Relaxed point defects in ZnIn2P4S12 (P2/c)

Each is one defect in a periodic cell, named by the atoms that it adds and removes. Nearby atoms may have rearranged, and its site needn't be the most stable one. Unless it was free, the lattice is the bulk crystal's, which may come from another functional.

One In vacancy (In7P16S48Zn4, charge +1), loosely relaxed in r2SCAN+rVV10:
75
Lattice="-12.0762 0 0.0404 -6.0381 10.4698 0.0202 -2.1038 0 -13.0877" pbc="T T T"
S -16.322 5.181 -11.589
S -10.151 1.659 -11.485
S -13.13 3.608 -11.489
S -7.157 3.571 -11.543
S -13.252 0.018 -11.428
S -7.19 0.085 -11.412
S -4.12 1.656 -11.428
S -10.204 5.337 -11.395
S -7.158 6.956 -11.399
S -16.106 8.776 -11.407
S -13.25 6.936 -11.301
S -10.092 8.744 -11.295
P -3.114 0.073 -10.98
P -6.155 5.206 -10.977
P -9.137 0.027 -10.881
P -12.195 5.197 -10.887
Zn -15.167 6.315 -9.873
In -9.145 3.379 -9.82
Zn -9.123 6.955 -9.787
In -18.117 8.835 -9.76
In -12.249 8.848 -9.716
P -6.016 5.148 -8.776
P -12.128 5.222 -8.676
P -9.152 0.058 -8.647
P -9.108 10.457 -8.49
S -17.021 6.862 -8.3
S -5.063 3.519 -8.247
S -7.98 5.279 -8.189
S -11.104 6.947 -8.205
S -8.161 8.646 -8.201
S -11.106 0.092 -8.115
S -8.151 1.712 -8.106
S -11.128 3.592 -8.084
S -14.043 5.238 -8.074
S -14.248 8.833 -8.037
S -11.051 10.432 -8.018
S -14.174 1.519 -7.794
S -9.044 6.905 -4.97
S -12.106 8.854 -4.951
S -9.152 10.462 -4.969
S -6.003 1.756 -4.908
S -9.079 3.528 -4.852
S -3.043 3.534 -4.867
S -6.111 5.231 -4.883
S -15.069 6.927 -4.923
S -6.086 8.866 -4.941
S -15.197 10.434 -4.902
S -12.021 1.768 -4.83
S -12.154 5.224 -4.846
P -5.05 0.016 -4.408
P -8.094 5.257 -4.372
P -11.077 0.007 -4.347
P -14.137 5.267 -4.339
In -8.067 1.6 -3.256
In -2.019 1.62 -3.264
Zn -5.041 3.542 -3.272
In -11.091 7.143 -3.254
In -5.043 7.156 -3.27
Zn -11.073 3.525 -3.211
P -5.056 0.006 -2.175
P -8.028 5.262 -2.166
P -11.101 0.014 -2.113
P -14.066 5.268 -2.134
S -4.098 1.759 -1.678
S -7.048 3.53 -1.68
S -3.975 5.223 -1.668
S -10.119 1.756 -1.621
S -13.092 3.539 -1.631
S -10.005 5.218 -1.642
S -13.13 6.934 -1.56
S -7.091 6.921 -1.577
S -10.034 8.867 -1.609
S -13.008 10.416 -1.576
S -6.985 10.454 -1.556
S -16.11 8.863 -1.532

One In vacancy (In7P16S48Zn4, charge -1, atomic moments summing to 1.3 μB), loosely relaxed in r2SCAN+rVV10:
75
Lattice="-12.0762 0 0.0404 -6.0381 10.4698 0.0202 -2.1038 0 -13.0877" pbc="T T T"
S -4.029 1.67 -11.572
S -10.039 1.63 -11.463
S -7.081 3.564 -11.454
S -10.131 8.829 -11.521
S -13.185 0.069 -11.427
S -13.026 3.553 -11.432
S -16.241 5.281 -11.4
S -7.104 6.949 -11.42
S -13.1 6.979 -11.405
S -10.169 5.335 -11.327
S -16.063 8.706 -11.319
S -13.175 10.399 -11.342
P -3.069 0.002 -10.986
P -6.132 5.241 -10.904
P -12.171 5.28 -10.866
P -15.072 10.455 -10.83
In -15.185 3.392 -9.831
Zn -9.569 7.245 -9.831
In -18.19 8.802 -9.761
In -9.094 3.389 -9.73
Zn -14.821 7.2 -9.709
P -6.083 5.237 -8.693
P -12.118 5.271 -8.66
P -9.221 10.468 -8.749
P -9.16 0 -8.629
S -5.084 0.005 -8.261
S -8.273 8.699 -8.254
S -11.128 0.094 -8.163
S -14.122 5.281 -8.205
S -14.225 1.62 -8.117
S -11.222 3.571 -8.097
S -5.121 3.562 -8.141
S -8.036 5.251 -8.138
S -17.173 6.948 -8.143
S -11.239 6.998 -8.123
S -8.171 1.654 -8.043
S -14.219 8.806 -8.041
S -5.994 1.721 -4.869
S -3.045 3.493 -4.859
S -6.118 5.188 -4.862
S -15.065 6.883 -4.91
S -9.03 6.882 -4.935
S -12.108 8.823 -4.923
S -6.071 8.822 -4.948
S -15.193 10.406 -4.902
S -9.152 10.41 -4.93
S -12.035 1.721 -4.85
S -9.087 3.493 -4.835
S -12.159 5.189 -4.845
P -8.101 5.223 -4.351
P -11.069 10.441 -4.358
P -14.139 5.223 -4.324
P -17.11 10.441 -4.338
In -2.034 1.558 -3.269
Zn -5.047 3.481 -3.254
In -5.049 7.119 -3.261
In -8.071 1.556 -3.25
Zn -11.087 3.483 -3.234
In -11.09 7.121 -3.243
P -14.065 5.22 -2.119
P -8.028 5.221 -2.146
P -17.149 10.443 -2.107
P -11.112 10.441 -2.125
S -7.06 3.488 -1.653
S -10.14 1.724 -1.631
S -4.104 1.722 -1.649
S -13.094 3.489 -1.631
S -10.006 5.177 -1.628
S -3.97 5.175 -1.648
S -7.087 6.878 -1.561
S -10.079 8.824 -1.559
S -13.03 10.396 -1.556
S -6.992 10.392 -1.586
S -13.126 6.879 -1.537
S -16.116 8.828 -1.532

One In vacancy (In7P16S48Zn4, charge -3), relaxed in r2SCAN+rVV10:
75
Lattice="-12.0762 0 0.0404 -6.0381 10.4698 0.0202 -2.1038 0 -13.0877" pbc="T T T"
S -4 1.686 -11.578
S -10.124 8.833 -11.564
S -7.069 3.538 -11.453
S -13.036 3.566 -11.455
S -7.059 6.927 -11.458
S -7.147 0.001 -11.437
S -13.184 0.072 -11.43
S -10.15 1.625 -11.401
S -16.228 5.239 -11.391
S -13.007 7.002 -11.439
S -10.145 5.353 -11.276
S -16.046 8.715 -11.297
P -9.109 10.466 -10.955
P -8.996 0.036 -10.882
P -6.121 5.224 -10.909
P -12.168 5.274 -10.876
In -15.163 3.351 -9.798
Zn -14.677 7.302 -9.774
Zn -9.735 7.36 -9.792
In -18.187 8.81 -9.776
In -9.113 3.359 -9.745
P -3.228 0.017 -8.734
P -6.088 5.219 -8.689
P -12.132 5.256 -8.658
P -15.191 10.458 -8.622
S -8.265 8.689 -8.308
S -11.117 0.059 -8.151
S -14.15 1.604 -8.153
S -14.152 5.307 -8.249
S -11.113 10.409 -8.156
S -11.269 3.542 -8.101
S -5.145 3.534 -8.142
S -8.045 5.217 -8.142
S -17.204 6.93 -8.128
S -11.295 6.981 -8.069
S -8.194 1.663 -8.032
S -14.208 8.808 -8.025
S -12.035 1.716 -4.852
S -5.995 1.721 -4.876
S -3.038 3.495 -4.862
S -6.116 5.185 -4.859
S -15.062 6.881 -4.906
S -9.028 6.881 -4.933
S -12.1 8.821 -4.918
S -6.066 8.816 -4.944
S -15.193 10.406 -4.904
S -9.151 10.42 -4.929
S -9.085 3.495 -4.839
S -12.157 5.189 -4.836
P -8.099 5.223 -4.352
P -11.067 10.444 -4.359
P -14.137 5.222 -4.319
P -17.108 10.438 -4.338
In -8.07 1.556 -3.259
In -2.035 1.554 -3.267
Zn -5.047 3.471 -3.256
In -5.047 7.119 -3.257
Zn -11.088 3.478 -3.234
In -11.086 7.128 -3.233
P -14.066 5.218 -2.113
P -8.026 5.219 -2.146
P -17.151 10.443 -2.106
P -11.117 10.45 -2.121
S -10.14 1.723 -1.633
S -4.102 1.728 -1.648
S -13.096 3.485 -1.63
S -7.064 3.487 -1.649
S -10.003 5.18 -1.629
S -3.971 5.173 -1.649
S -7.086 6.874 -1.558
S -13.036 10.412 -1.558
S -6.992 10.394 -1.585
S -13.124 6.872 -1.527
S -16.121 8.828 -1.528
S -10.092 8.831 -1.546

One In vacancy (In7P16S48Zn4, charge -2, atomic moments summing to 0.7 μB), relaxed in r2SCAN+rVV10:
75
Lattice="-12.0762 0 0.0404 -6.0381 10.4698 0.0202 -2.1038 0 -13.0877" pbc="T T T"
S -3.987 1.691 -11.587
S -7.067 6.921 -11.452
S -10.177 8.864 -11.533
S -13.186 0.018 -11.443
S -7.163 0.025 -11.412
S -10.143 1.621 -11.406
S -7.077 3.533 -11.442
S -13.013 3.556 -11.437
S -16.232 5.235 -11.4
S -13.051 6.979 -11.434
S -10.146 5.369 -11.28
S -16.044 8.703 -11.304
P -3.071 0.006 -10.976
P -9.034 0.014 -10.864
P -6.121 5.218 -10.908
P -12.164 5.274 -10.867
In -15.161 3.371 -9.805
Zn -14.708 7.259 -9.755
Zn -9.742 7.354 -9.794
In -18.198 8.77 -9.768
In -9.106 3.4 -9.735
P -3.202 0.017 -8.746
P -6.079 5.215 -8.691
P -12.127 5.259 -8.651
P -9.151 0.005 -8.642
S -8.282 8.686 -8.294
S -11.117 0.05 -8.156
S -14.126 1.596 -8.17
S -14.143 5.297 -8.231
S -11.105 10.462 -8.185
S -5.125 3.535 -8.148
S -11.24 3.556 -8.095
S -8.028 5.227 -8.128
S -17.185 6.928 -8.14
S -11.298 6.99 -8.071
S -14.182 8.827 -8.054
S -8.187 1.669 -8.041
S -12.035 1.717 -4.854
S -5.996 1.722 -4.876
S -3.04 3.493 -4.862
S -6.116 5.185 -4.858
S -15.064 6.882 -4.907
S -9.028 6.881 -4.933
S -12.104 8.823 -4.922
S -6.07 8.818 -4.949
S -15.193 10.406 -4.904
S -9.151 10.418 -4.932
S -9.087 3.495 -4.836
S -12.157 5.188 -4.839
P -11.067 10.444 -4.361
P -14.137 5.222 -4.323
P -8.099 5.223 -4.349
P -17.109 10.438 -4.338
In -8.071 1.558 -3.255
In -2.034 1.555 -3.269
Zn -5.048 3.473 -3.255
In -5.05 7.119 -3.259
Zn -11.088 3.479 -3.233
In -11.087 7.124 -3.237
P -14.066 5.218 -2.117
P -8.027 5.22 -2.143
P -17.15 10.44 -2.108
P -11.115 10.448 -2.125
S -3.971 5.172 -1.651
S -10.141 1.721 -1.63
S -4.102 1.727 -1.649
S -13.094 3.486 -1.633
S -7.064 3.487 -1.647
S -10.005 5.179 -1.625
S -7.087 6.877 -1.557
S -10.088 8.83 -1.551
S -13.034 10.406 -1.559
S -6.993 10.389 -1.587
S -13.125 6.874 -1.533
S -16.116 8.826 -1.532

One P vacancy (In8P15S48Zn4, charge +1), loosely relaxed in r2SCAN+rVV10:
75
Lattice="-12.0762 0 0.0404 -6.0381 10.4698 0.0202 -2.1038 0 -13.0877" pbc="T T T"
S -6.888 3.605 -11.661
S -10.104 1.64 -11.479
S -4.105 1.613 -11.5
S -13.22 0.065 -11.436
S -7.17 0.065 -11.445
S -16.145 5.336 -11.35
S -7.064 6.988 -11.444
S -16.094 8.723 -11.355
S -10.072 8.72 -11.384
S -13.03 3.492 -11.258
S -13.093 6.9 -11.318
S -10.174 5.234 -11.221
P -9.094 0.002 -10.898
P -3.064 0.008 -10.914
P -6.056 5.293 -10.949
P -12.16 5.199 -10.772
In -8.737 3.221 -10.017
In -15.224 3.314 -9.755
Zn -9.091 7.027 -9.81
In -12.145 8.895 -9.753
Zn -15.184 7.006 -9.68
In -18.185 8.914 -9.747
P -9.187 0.039 -8.665
P -3.123 0.017 -8.68
P -6.086 5.231 -8.733
S -12.131 5.197 -8.523
S -8.097 5.217 -8.301
S -8.205 8.721 -8.175
S -5.043 0.041 -8.109
S -11.104 0.096 -8.112
S -14.181 1.643 -8.053
S -8.191 1.69 -8.071
S -5.185 3.563 -8.127
S -14.142 5.308 -8.134
S -17.226 6.955 -8.131
S -11.211 6.953 -8.105
S -14.248 8.77 -8.135
S -5.99 1.689 -4.863
S -3.038 3.463 -4.862
S -12.147 5.156 -4.853
S -6.115 5.161 -4.865
S -15.059 6.859 -4.916
S -9.018 6.859 -4.933
S -12.113 8.79 -4.911
S -6.072 8.797 -4.941
S -15.182 10.376 -4.902
S -9.147 10.368 -4.919
S -12.023 1.699 -4.844
S -9.081 3.468 -4.836
P -14.13 5.195 -4.337
P -8.095 5.197 -4.342
P -17.102 10.414 -4.335
P -11.066 10.407 -4.349
In -2.022 1.524 -3.27
Zn -5.032 3.448 -3.261
In -5.046 7.095 -3.264
In -8.062 1.522 -3.241
Zn -11.067 3.453 -3.222
In -11.074 7.091 -3.238
P -14.052 5.194 -2.132
P -8.021 5.192 -2.137
P -17.142 10.41 -2.104
P -11.103 10.408 -2.118
S -4.091 1.691 -1.654
S -7.045 3.459 -1.656
S -3.956 5.156 -1.66
S -10.13 1.692 -1.627
S -13.083 3.463 -1.634
S -9.999 5.148 -1.612
S -6.986 10.356 -1.578
S -7.079 6.848 -1.546
S -13.114 6.856 -1.547
S -16.1 8.797 -1.539
S -10.065 8.795 -1.544
S -13.022 10.357 -1.547

One P vacancy (In8P15S48Zn4, charge -1), loosely relaxed in r2SCAN+rVV10:
75
Lattice="-12.0762 0 0.0404 -6.0381 10.4698 0.0202 -2.1038 0 -13.0877" pbc="T T T"
S -4.072 1.698 -11.832
S -13.075 3.649 -11.473
S -7.044 3.558 -11.477
S -7.229 0.015 -11.444
S -10.142 1.648 -11.421
S -16.237 5.316 -11.4
S -7.117 6.948 -11.423
S -13.181 0.213 -11.33
S -10.163 5.399 -11.294
S -13.11 7.056 -11.275
S -16.217 8.762 -11.257
S -10.026 8.905 -11.273
P -3.058 0.223 -10.949
P -6.145 5.253 -10.913
P -9.134 0.009 -10.839
P -12.158 5.303 -10.826
In -15.269 3.32 -9.915
In -9.083 3.349 -9.782
Zn -15.15 6.994 -9.74
Zn -9.028 6.975 -9.585
In -18.351 8.889 -9.583
In -12.033 9.004 -9.637
S -3.067 0.785 -8.82
P -6.036 5.228 -8.699
P -9.163 0.032 -8.612
P -12.13 5.233 -8.624
S -4.993 0.459 -8.264
S -14.122 5.164 -8.167
S -17.096 6.929 -8.158
S -8.169 8.518 -8.16
S -8.104 1.645 -8.069
S -11.173 3.564 -8.091
S -5.114 3.57 -8.123
S -8.009 5.136 -8.141
S -11.171 6.951 -8.069
S -14.19 8.771 -8.114
S -11.069 0.051 -8.012
S -12.091 8.844 -4.962
S -9.148 10.457 -5.002
S -12.017 1.721 -4.854
S -6.003 1.741 -4.882
S -3.033 3.502 -4.872
S -12.148 5.197 -4.859
S -6.109 5.2 -4.863
S -15.057 6.898 -4.921
S -9.009 6.895 -4.946
S -6.058 8.823 -4.948
S -15.169 10.408 -4.887
S -9.08 3.505 -4.831
P -11.056 10.466 -4.397
P -14.13 5.235 -4.348
P -8.092 5.236 -4.347
P -17.092 10.438 -4.338
In -2.023 1.548 -3.289
Zn -5.046 3.49 -3.273
In -11.071 7.134 -3.277
In -5.04 7.134 -3.261
In -8.063 1.57 -3.243
Zn -11.076 3.487 -3.236
P -11.097 10.452 -2.162
P -14.051 5.232 -2.145
P -8.02 5.233 -2.142
P -17.14 10.444 -2.11
S -4.097 1.736 -1.687
S -13.083 3.499 -1.66
S -3.953 5.187 -1.663
S -10.136 1.728 -1.63
S -7.052 3.501 -1.649
S -9.999 5.197 -1.631
S -13.105 6.889 -1.562
S -7.077 6.89 -1.557
S -10.054 8.842 -1.593
S -13.009 10.396 -1.572
S -6.986 10.376 -1.608
S -16.106 8.835 -1.522

One P vacancy (In8P15S48Zn4, charge -3), loosely relaxed in r2SCAN+rVV10:
75
Lattice="-12.0762 0 0.0404 -6.0381 10.4698 0.0202 -2.1038 0 -13.0877" pbc="T T T"
S -3.863 1.778 -11.786
S -19.299 10.252 -11.61
S -7.002 3.534 -11.529
S -12.921 3.793 -11.522
S -16.16 5.3 -11.454
S -6.985 6.925 -11.534
S -10.14 1.699 -11.404
S -16.152 8.821 -11.304
S -7.174 0.1 -11.185
S -10.062 5.597 -11.169
S -13.043 7.183 -11.16
P -6.083 5.231 -10.98
P -9.135 0.071 -10.779
P -12.076 5.431 -10.773
S -10.173 9.147 -10.842
P -2.873 0.375 -10.733
In -15.081 3.397 -9.931
In -9.021 3.407 -9.814
Zn -15.173 7.008 -9.848
In -18.366 8.818 -9.669
Zn -9.293 7.252 -9.461
In -12.182 9.126 -9.212
S -2.346 1.194 -8.929
P -5.981 5.151 -8.765
P -9.3 0.08 -8.565
P -12.104 5.264 -8.578
S -5.027 3.474 -8.262
S -14.094 5.203 -8.166
S -17.042 6.855 -8.228
S -11.23 0.104 -8.098
S -11.115 3.617 -8.08
S -7.914 5.091 -8.146
S -8.066 8.531 -8.106
S -8.254 1.687 -7.995
S -14.431 8.769 -8.014
S -11.221 6.987 -7.904
S -5.158 0.235 -7.506
P -11.154 10.431 -5.466
S -9.159 10.324 -5.053
S -8.987 6.831 -4.984
S -12.238 8.779 -4.972
S -6.092 8.782 -5.004
S -12.103 1.682 -4.865
S -6.014 1.782 -4.878
S -3.031 3.481 -4.927
S -6.115 5.109 -4.85
S -15.072 6.857 -4.943
S -15.235 10.396 -4.939
S -9.089 3.431 -4.794
S -12.14 5.198 -4.841
P -14.133 5.195 -4.368
P -8.096 5.169 -4.353
P -17.154 10.412 -4.376
In -2.146 1.467 -3.315
In -5.081 7.076 -3.317
In -11.008 7.216 -3.273
In -8.04 1.433 -3.216
Zn -4.998 3.336 -3.154
Zn -11.104 3.47 -3.246
P -11.17 10.412 -2.402
P -14.067 5.204 -2.166
P -17.187 10.399 -2.152
P -8.037 5.204 -2.148
S -10.189 1.682 -1.665
S -4.077 1.663 -1.674
S -13.104 3.467 -1.695
S -3.978 5.149 -1.704
S -10.021 5.195 -1.663
S -7.112 3.481 -1.608
S -13.139 6.861 -1.584
S -7.104 6.886 -1.605
S -16.103 8.798 -1.629
S -7.028 10.307 -1.645
S -6.972 0.019 -1.473
S -10.181 8.817 -1.528

One P vacancy (In8P15S48Zn4, charge -2, atomic moments summing to 0.6 μB), loosely relaxed in r2SCAN+rVV10:
75
Lattice="-12.0762 0 0.0404 -6.0381 10.4698 0.0202 -2.1038 0 -13.0877" pbc="T T T"
S -3.874 1.798 -11.753
S -19.293 10.275 -11.638
S -7.013 3.556 -11.509
S -12.945 3.766 -11.492
S -7.007 6.948 -11.506
S -10.12 1.708 -11.424
S -16.168 5.319 -11.445
S -16.109 8.825 -11.344
S -7.152 0.108 -11.199
S -10.08 5.568 -11.189
S -13.048 7.171 -11.166
P -6.088 5.25 -10.969
S -10.168 9.125 -10.859
P -9.114 0.085 -10.798
P -2.878 0.356 -10.76
P -12.091 5.417 -10.769
In -15.086 3.406 -9.91
In -9.035 3.416 -9.8
Zn -15.165 7.021 -9.845
In -18.278 8.861 -9.75
Zn -9.313 7.246 -9.52
In -12.203 9.133 -9.222
S -2.375 1.092 -8.925
P -5.977 5.181 -8.758
P -9.292 0.088 -8.584
P -12.1 5.264 -8.572
S -5.041 3.484 -8.256
S -14.094 5.193 -8.151
S -17.058 6.895 -8.217
S -11.229 0.123 -8.124
S -11.108 3.624 -8.063
S -7.91 5.159 -8.128
S -8.035 8.529 -8.125
S -8.242 1.69 -7.999
S -14.437 8.778 -8.009
S -11.216 6.999 -7.92
S -5.125 0.196 -7.506
P -11.156 10.408 -5.455
S -8.985 6.837 -4.965
S -12.253 8.772 -4.956
S -6.095 8.779 -4.997
S -9.17 10.283 -5.014
S -12.107 1.681 -4.875
S -6.012 1.759 -4.886
S -3.041 3.474 -4.919
S -15.079 6.85 -4.945
S -15.238 10.391 -4.939
S -9.09 3.431 -4.8
S -6.111 5.101 -4.842
S -12.144 5.194 -4.844
P -14.136 5.192 -4.366
P -8.095 5.164 -4.351
P -17.157 10.413 -4.379
In -2.143 1.48 -3.317
Zn -11.11 3.464 -3.259
In -5.078 7.076 -3.309
In -11.018 7.205 -3.261
In -8.04 1.433 -3.225
Zn -5.007 3.343 -3.158
P -11.166 10.41 -2.353
P -14.069 5.202 -2.163
P -17.19 10.403 -2.154
P -8.037 5.199 -2.146
S -10.187 1.685 -1.674
S -4.08 1.661 -1.659
S -13.105 3.464 -1.695
S -3.977 5.146 -1.695
S -10.021 5.187 -1.66
S -7.102 3.47 -1.624
S -13.14 6.862 -1.585
S -7.101 6.876 -1.598
S -16.109 8.801 -1.627
S -7.033 10.317 -1.645
S -6.977 0.004 -1.466
S -10.173 8.818 -1.512

One S vacancy (In8P16S47Zn4, charge +2), relaxed in r2SCAN+rVV10:
75
Lattice="-12.0762 0 0.0404 -6.0381 10.4698 0.0202 -2.1038 0 -13.0877" pbc="T T T"
S -4.03 1.616 -11.527
S -7.121 3.533 -11.522
S -13.144 3.617 -11.519
S -16.267 5.142 -11.51
S -10.235 5.384 -11.47
S -7.114 6.918 -11.482
S -9.951 8.718 -11.495
S -13.13 0.08 -11.414
S -10.157 1.625 -11.436
S -13.214 7.014 -11.378
S -16.043 8.743 -11.239
S -7.179 0.203 -11.136
P -6.153 5.191 -10.968
P -2.99 0.015 -10.947
P -12.207 5.265 -10.93
P -9.125 0.043 -10.762
Zn -15.239 6.65 -9.985
In -9.142 3.529 -9.912
In -11.936 8.81 -9.939
Zn -9.088 6.987 -9.8
In -18.24 8.778 -9.822
In -15.131 3.263 -9.744
P -6.041 5.189 -8.758
P -12.136 5.264 -8.722
P -9.131 10.454 -8.688
P -9.503 0.456 -8.606
S -17.084 6.922 -8.281
S -5.032 0 -8.186
S -5.161 3.516 -8.157
S -11.148 3.62 -8.162
S -14.116 5.285 -8.2
S -8.018 5.29 -8.204
S -11.201 7.007 -8.188
S -8.177 8.693 -8.189
S -14.114 1.583 -8.064
S -8.322 1.783 -7.854
S -17.172 10.253 -7.81
S -6.003 1.736 -4.854
S -3.047 3.505 -4.866
S -12.159 5.21 -4.856
S -6.122 5.208 -4.874
S -15.07 6.901 -4.925
S -9.034 6.901 -4.934
S -12.128 8.84 -4.908
S -6.074 8.843 -4.928
S -15.177 10.403 -4.857
S -9.16 10.409 -4.917
S -12.019 1.74 -4.83
S -9.09 3.509 -4.811
P -14.14 5.239 -4.338
P -8.1 5.244 -4.346
P -17.102 10.459 -4.306
P -11.078 10.453 -4.339
In -2.036 1.571 -3.269
Zn -5.043 3.494 -3.259
In -5.037 7.124 -3.259
In -8.066 1.576 -3.21
Zn -11.087 3.51 -3.221
In -11.091 7.141 -3.236
P -14.066 5.236 -2.134
P -8.023 5.25 -2.142
P -17.145 10.452 -2.08
P -11.109 10.46 -2.104
S -3.97 5.184 -1.654
S -10.142 1.738 -1.608
S -4.097 1.744 -1.643
S -13.089 3.505 -1.645
S -7.055 3.518 -1.642
S -10.005 5.208 -1.624
S -7.085 6.916 -1.572
S -6.995 10.396 -1.576
S -13.134 6.898 -1.538
S -16.104 8.834 -1.526
S -10.072 8.844 -1.534
S -13.021 10.414 -1.51

One S vacancy (In8P16S47Zn4, charge -2), loosely relaxed in r2SCAN+rVV10:
75
Lattice="-12.0762 0 0.0404 -6.0381 10.4698 0.0202 -2.1038 0 -13.0877" pbc="T T T"
S -10.091 1.506 -11.685
S -10.312 5.494 -11.554
S -7.139 0.007 -11.508
S -4.079 1.701 -11.475
S -13.195 0.136 -11.447
S -13.092 3.595 -11.398
S -7.212 3.611 -11.395
S -16.308 5.273 -11.391
S -16.091 8.675 -11.356
S -10.031 8.797 -11.423
S -13.235 6.961 -11.303
S -7.145 6.987 -11.342
P -3.048 0.072 -10.928
P -6.208 5.204 -10.87
P -15.115 10.461 -10.941
P -12.171 5.283 -10.79
Zn -9.132 6.84 -9.813
In -18.15 8.935 -9.766
In -12.112 8.873 -9.782
In -15.159 3.437 -9.747
Zn -15.148 6.959 -9.738
In -9.638 3.298 -9.523
P -9.049 0.036 -8.71
P -3.067 0.066 -8.702
P -6.087 5.303 -8.663
P -12.041 5.14 -8.553
S -4.994 0.117 -8.161
S -10.996 0.161 -8.177
S -14.138 5.323 -8.198
S -17.117 7.026 -8.189
S -11.084 6.994 -8.246
S -14.199 8.721 -8.17
S -8.157 8.79 -8.195
S -7.954 1.554 -8.1
S -14.128 1.7 -8.078
S -5.141 3.64 -8.081
S -7.997 5.413 -8.056
S -12.035 1.717 -4.851
S -5.996 1.714 -4.877
S -9.086 3.489 -4.852
S -3.054 3.487 -4.864
S -12.169 5.182 -4.863
S -6.121 5.184 -4.861
S -15.076 6.88 -4.914
S -9.036 6.878 -4.934
S -12.099 8.814 -4.947
S -6.071 8.818 -4.948
S -15.195 10.408 -4.917
S -9.147 10.411 -4.94
P -8.103 5.218 -4.357
P -11.065 10.434 -4.373
P -14.148 5.217 -4.341
P -17.108 10.435 -4.341
In -8.068 1.544 -3.256
In -2.04 1.556 -3.274
Zn -5.053 3.475 -3.255
In -11.091 7.112 -3.255
In -5.054 7.111 -3.26
Zn -11.082 3.474 -3.238
P -14.072 5.212 -2.133
P -8.036 5.209 -2.149
P -17.152 10.439 -2.109
P -11.108 10.426 -2.143
S -4.109 1.71 -1.657
S -7.065 3.478 -1.658
S -10.138 1.718 -1.641
S -13.098 3.483 -1.643
S -10.018 5.167 -1.644
S -3.971 5.169 -1.647
S -13.128 6.87 -1.556
S -7.089 6.867 -1.57
S -10.073 8.811 -1.571
S -13.026 10.364 -1.588
S -6.995 10.396 -1.585
S -16.125 8.822 -1.532

One S vacancy (In8P16S47Zn4, charge +1, atomic moments summing to 0.6 μB), relaxed in r2SCAN+rVV10:
75
Lattice="-12.0762 0 0.0404 -6.0381 10.4698 0.0202 -2.1038 0 -13.0877" pbc="T T T"
S -4.044 1.621 -11.532
S -13.148 3.603 -11.483
S -7.148 3.563 -11.503
S -16.289 5.156 -11.485
S -9.959 8.719 -11.487
S -13.147 0.084 -11.417
S -10.123 1.576 -11.422
S -10.213 5.308 -11.402
S -13.171 6.997 -11.416
S -7.101 6.965 -11.431
S -7.174 0.115 -11.308
S -16.072 8.72 -11.25
P -3.002 0.021 -10.947
P -6.183 5.211 -10.942
P -12.197 5.255 -10.911
P -9.091 0.008 -10.727
Zn -15.253 6.735 -10.034
In -11.965 8.851 -9.954
In -9.167 3.379 -9.8
Zn -9.065 6.974 -9.798
In -15.17 3.299 -9.746
In -18.195 8.872 -9.727
P -3.117 0 -8.712
P -6.066 5.23 -8.734
P -12.168 5.291 -8.704
P -9.17 0.1 -8.493
S -5.059 0.043 -8.2
S -8.043 5.31 -8.185
S -14.16 5.364 -8.228
S -17.109 6.948 -8.236
S -11.227 7.041 -8.202
S -8.208 8.719 -8.172
S -14.15 1.609 -8.067
S -11.227 3.647 -8.086
S -5.17 3.557 -8.142
S -11.12 0.042 -8.003
S -8.197 1.771 -7.988
S -5.997 1.733 -4.859
S -3.047 3.506 -4.865
S -12.159 5.208 -4.852
S -6.126 5.202 -4.865
S -15.067 6.9 -4.917
S -9.035 6.897 -4.929
S -12.121 8.834 -4.909
S -6.073 8.833 -4.94
S -15.182 10.41 -4.887
S -9.158 10.411 -4.922
S -12.028 1.733 -4.84
S -9.091 3.504 -4.823
P -14.14 5.238 -4.333
P -8.107 5.236 -4.343
P -17.105 10.45 -4.328
P -11.074 10.451 -4.346
In -2.034 1.568 -3.271
Zn -5.049 3.492 -3.257
In -5.047 7.128 -3.261
In -8.066 1.569 -3.23
Zn -11.088 3.496 -3.232
In -11.09 7.13 -3.233
P -14.068 5.23 -2.129
P -8.028 5.233 -2.138
P -17.144 10.45 -2.099
P -11.11 10.456 -2.113
S -3.973 5.184 -1.652
S -10.141 1.734 -1.624
S -4.097 1.737 -1.648
S -13.093 3.499 -1.64
S -7.058 3.501 -1.644
S -10.009 5.191 -1.62
S -7.087 6.895 -1.562
S -6.991 10.392 -1.585
S -13.133 6.89 -1.535
S -16.106 8.833 -1.534
S -10.071 8.839 -1.546
S -13.024 10.406 -1.532
